Relaxed structures: F-43m ZnSe(100) on Fm-3m NiO(100)

2 cells of ZnSe(100) on 2 of NiO(100), with [001] along [01-1]; the film is strained by +4.0% and +3.9% in the plane and −4.6% along its normal. The learned potential PET-MAD placed the film on the substrate, for up to three pairs of terminations. DFT then relaxed up to 6 Å on each side of the interface, with the rest of the substrate held and the rest of the film rigid, and the same atoms of each slab alone.

The interface (36 Ni, 36 O, 14 Se and 14 Zn atoms), relaxed in r2SCAN+rVV10:
100
Lattice="0 5.8625 0 -5.8727 0 0 0 0 50.4" pbc="T T F"
O -4.407 1.442 7.204
O -1.47 1.442 7.204
Ni -2.939 2.907 7.218
Ni -0.003 2.907 7.218
O -4.407 4.373 7.204
O -1.471 4.373 7.204
Ni -2.939 5.839 7.216
Ni -0.003 5.839 7.216
Ni -4.407 1.441 9.315
Ni -1.471 1.441 9.315
O -2.939 2.906 9.336
O -0.003 2.906 9.336
Ni -4.407 4.372 9.315
Ni -1.471 4.372 9.315
O -2.938 5.838 9.333
O -0.002 5.838 9.333
O -4.405 1.441 11.436
O -1.469 1.441 11.436
Ni -2.937 2.906 11.418
Ni -0.001 2.906 11.418
O -4.406 4.372 11.436
O -1.469 4.372 11.436
Ni -2.938 5.838 11.417
Ni -0.001 5.838 11.417
Ni -4.404 1.44 13.527
Ni -1.468 1.44 13.527
O -2.936 2.906 13.527
O 0 2.906 13.527
Ni -4.404 4.371 13.527
Ni -1.468 4.371 13.527
O -2.936 5.837 13.527
O 0 5.837 13.527
O -4.404 1.445 15.602
O -1.468 1.445 15.602
Ni -2.936 2.911 15.602
Ni 0 2.911 15.602
O -4.404 4.376 15.602
O -1.468 4.376 15.602
Ni -2.936 5.842 15.602
Ni 0 5.842 15.602
Ni -4.404 1.45 17.676
Ni -1.468 1.45 17.676
O -2.936 2.916 17.676
O 0 2.916 17.676
Ni -4.404 4.382 17.676
Ni -1.468 4.382 17.676
O -2.936 5.847 17.676
O 0 5.847 17.676
O -4.403 1.451 19.76
O -1.467 1.452 19.76
Ni -2.933 2.919 19.774
Ni 0 2.919 19.763
O -4.403 4.383 19.761
O -1.467 4.382 19.771
Ni -2.933 5.846 19.763
Ni 0 5.846 19.774
Ni -4.402 1.455 21.83
O -0.012 2.93 21.848
O -2.921 5.835 21.849
Ni -1.466 1.454 21.861
O -2.923 2.93 21.865
Ni -4.403 4.385 21.864
Ni -1.467 4.387 21.87
O -0.009 5.84 21.866
O -4.402 1.459 23.83
Ni -2.966 0.033 23.884
O -1.467 1.46 23.89
Ni -5.837 2.893 23.886
O -4.403 4.391 23.891
Ni -5.835 0.03 24.012
Ni -2.969 2.885 24.013
O -1.464 4.388 24.046
Zn -1.465 4.386 26.057
Se -5.759 0.098 26.722
Se -3.041 2.808 26.721
Zn -1.463 1.452 28.106
Zn -4.4 4.383 28.104
Se -5.872 2.922 29.474
Se -2.927 5.844 29.474
Zn -4.399 1.452 30.821
Zn -1.462 4.383 30.828
Se -2.931 2.918 32.164
Se -5.867 5.849 32.164
Zn -1.463 1.452 33.511
Zn -4.399 4.383 33.511
Se -5.867 2.918 34.857
Se -2.931 5.849 34.857
Zn -4.399 1.452 36.204
Zn -1.463 4.383 36.204
Se -2.931 2.918 37.551
Se -5.867 5.849 37.551
Zn -1.463 1.452 38.898
Zn -4.399 4.383 38.898
Se 0 2.911 40.243
Se -2.925 5.857 40.246
Zn -4.398 1.456 41.616
Zn -1.461 4.384 41.612
Se -3.059 3.053 43.011
Se -5.747 5.731 43.009
Zn -1.463 1.467 43.085

The strained slab of F-43m ZnSe(100) alone (14 Se and 14 Zn atoms), relaxed in r2SCAN+rVV10:
28
Lattice="0 5.8625 0 -5.8727 0 0 0 0 30.24" pbc="T T F"
Zn -1.464 4.384 6.897
Se -5.744 0.113 6.973
Se -3.058 2.792 6.973
Zn -1.465 1.451 8.367
Zn -4.404 4.381 8.365
Se -0.003 2.923 9.735
Se -2.924 5.837 9.733
Zn -4.397 1.45 11.072
Zn -1.461 4.383 11.088
Se -2.929 2.916 12.422
Se -5.865 5.847 12.422
Zn -1.46 1.45 13.769
Zn -4.397 4.381 13.769
Se -5.865 2.916 15.116
Se -2.929 5.847 15.116
Zn -4.397 1.45 16.462
Zn -1.46 4.381 16.462
Se -2.929 2.916 17.809
Se -5.865 5.847 17.809
Zn -1.46 1.45 19.156
Zn -4.397 4.381 19.156
Se -5.87 2.908 20.501
Se -2.922 5.855 20.504
Zn -4.396 1.454 21.875
Zn -1.459 4.382 21.87
Zn -1.46 1.465 23.343
Se -3.056 3.051 23.27
Se -5.745 5.729 23.268

The interface (36 Ni, 36 O, 14 Se and 14 Zn atoms), relaxed in r2SCAN+rVV10:
100
Lattice="0 5.8625 0 -5.8727 0 0 0 0 53.76" pbc="T T F"
O -4.407 1.442 7.391
O -1.47 1.442 7.391
Ni -2.939 2.907 7.405
Ni -0.003 2.907 7.405
O -4.407 4.373 7.391
O -1.471 4.373 7.391
Ni -2.939 5.839 7.403
Ni -0.003 5.839 7.403
Ni -4.407 1.441 9.501
Ni -1.471 1.441 9.501
O -2.939 2.906 9.523
O -0.003 2.906 9.523
Ni -4.407 4.372 9.502
Ni -1.471 4.372 9.502
O -2.938 5.838 9.52
O -0.002 5.838 9.52
O -4.405 1.441 11.623
O -1.469 1.441 11.623
Ni -2.937 2.906 11.605
Ni -0.001 2.906 11.605
O -4.406 4.372 11.623
O -1.469 4.372 11.623
Ni -2.938 5.838 11.604
Ni -0.001 5.838 11.604
Ni -4.404 1.44 13.714
Ni -1.468 1.44 13.714
O -2.936 2.906 13.714
O 0 2.906 13.714
Ni -4.404 4.371 13.714
Ni -1.468 4.371 13.714
O -2.936 5.837 13.714
O 0 5.837 13.714
O -4.404 1.445 15.789
O -1.468 1.445 15.789
Ni -2.936 2.911 15.789
Ni 0 2.911 15.789
O -4.404 4.376 15.789
O -1.468 4.376 15.789
Ni -2.936 5.842 15.789
Ni 0 5.842 15.789
Ni -4.404 1.45 17.863
Ni -1.468 1.45 17.863
O -2.936 2.916 17.863
O 0 2.916 17.863
Ni -4.404 4.382 17.863
Ni -1.468 4.382 17.863
O -2.936 5.847 17.863
O 0 5.847 17.863
O -4.404 1.45 19.946
O -1.466 1.45 19.948
Ni -5.871 2.916 19.949
Ni -2.935 2.916 19.949
O -4.404 4.383 19.948
O -1.466 4.383 19.945
Ni -2.935 5.848 19.949
Ni -5.871 5.848 19.955
Ni -4.404 1.452 22.042
Ni -1.464 1.451 22.043
O -5.87 2.916 22.027
O -2.934 2.917 22.021
Ni -4.404 4.387 22.045
Ni -1.463 4.388 22.038
O -2.935 5.848 22.026
O -5.87 5.85 22.05
Ni -5.865 0.004 24.15
Ni -2.933 0.003 24.08
O -4.395 1.47 24.091
O -1.47 1.47 24.095
Ni -5.87 2.933 24.08
Ni -2.933 2.934 24.074
O -4.395 4.39 24.094
O -1.472 4.388 24.072
Se -0.291 5.506 26.913
Zn -1.188 0.914 28.619
Zn -4.888 4.611 28.617
Se -0.112 2.734 29.869
Se -3.065 5.68 29.869
Zn -4.522 1.278 31.25
Zn -1.627 4.168 31.227
Se -3.069 2.728 32.597
Se -0.14 5.653 32.571
Zn -1.603 1.26 33.925
Zn -4.539 4.192 33.925
Se -0.135 2.726 35.272
Se -3.071 5.657 35.272
Zn -4.539 1.26 36.619
Zn -1.603 4.192 36.619
Se -3.071 2.726 37.965
Se -0.135 5.657 37.965
Zn -1.603 1.26 39.312
Zn -4.539 4.192 39.312
Se -0.135 2.726 40.659
Se -3.071 5.657 40.659
Zn -4.522 1.242 41.997
Zn -1.619 4.209 41.996
Se -3.073 2.728 43.364
Se -0.135 5.659 43.364
Zn -1.223 1.643 44.6
Zn -4.912 3.822 44.599
Se -0.131 2.73 46.297

The strained slab of F-43m ZnSe(100) alone (14 Se and 14 Zn atoms), relaxed in r2SCAN+rVV10:
28
Lattice="0 5.8625 0 -5.8727 0 0 0 0 33.6" pbc="T T F"
Se -0.144 5.646 7.125
Zn -1.217 0.892 8.822
Zn -4.911 4.578 8.825
Se -0.128 2.732 10.057
Se -3.065 5.664 10.053
Zn -4.511 1.285 11.422
Zn -1.623 4.172 11.421
Se -0.129 5.659 12.743
Se -3.066 2.728 12.778
Zn -1.595 1.262 14.103
Zn -4.532 4.194 14.103
Se -0.127 2.728 15.45
Se -3.063 5.659 15.45
Zn -4.532 1.262 16.797
Zn -1.595 4.194 16.797
Se -3.063 2.728 18.143
Se -0.127 5.659 18.143
Zn -1.595 1.262 19.49
Zn -4.532 4.194 19.49
Se -0.127 2.728 20.837
Se -3.063 5.659 20.837
Zn -4.515 1.244 22.175
Zn -1.612 4.211 22.175
Se -3.065 2.731 23.542
Se -0.127 5.661 23.543
Zn -1.216 1.645 24.778
Zn -4.904 3.824 24.777
Se -0.123 2.732 26.475
